Relaxed crystal structures

CrI2 (C2/m), relaxed in r2SCAN+rVV10:
{"group": "C2/m", "cell": {"a": 6.876, "b": 4.204, "c": 6.753, "beta": 92.09}, "sites": [["Cr", "2a", 0, 0, 0], ["I", "4i", 0.3277, 0, 0.2412]]}

CrI2 (Pbcn), relaxed in r2SCAN+rVV10:
{"group": "Pbcn", "cell": {"a": 6.543, "b": 8.153, "c": 7.014}, "sites": [["Cr", "4c", 0, 0.1338, 0.25], ["I", "8d", 0.2426, 0.1199, 0.5773]]}

CrI2 (P-31m), relaxed in r2SCAN+rVV10:
{"group": "P-31m", "cell": {"a": 7.036, "c": 6.514}, "sites": [["Cr", "1a", 0, 0, 0], ["Cr", "2d", "1/3", "2/3", 0.5], ["I", "6k", 0.3384, 0, 0.2527]]}

CrI2 (P312), relaxed in r2SCAN+rVV10:
{"group": "P312", "cell": {"a": 7.029, "c": 6.689}, "sites": [["Cr", "1a", 0, 0, 0], ["Cr", "1b", 0, 0, 0.5], ["Cr", "1c", "1/3", "2/3", 0], ["I", "6l", 0.3253, -0.0026, 0.2458]]}

CrI2 (R-3), relaxed in r2SCAN+rVV10:
{"group": "R-3", "cell": {"a": 7.05, "c": 20.018}, "sites": [["Cr", "3a", 0, 0, 0], ["Cr", "6c", 0, 0, 0.1695], ["I", "18f", 0.3267, 0.0032, 0.0846]]}

CrI2 (P-31c), relaxed in r2SCAN+rVV10:
{"group": "P-31c", "cell": {"a": 7.047, "c": 13.328}, "sites": [["Cr", "2c", "1/3", "2/3", 0.25], ["Cr", "4f", "1/3", "2/3", -0.0046], ["I", "12i", 0.6579, 0.6663, 0.1227]]}
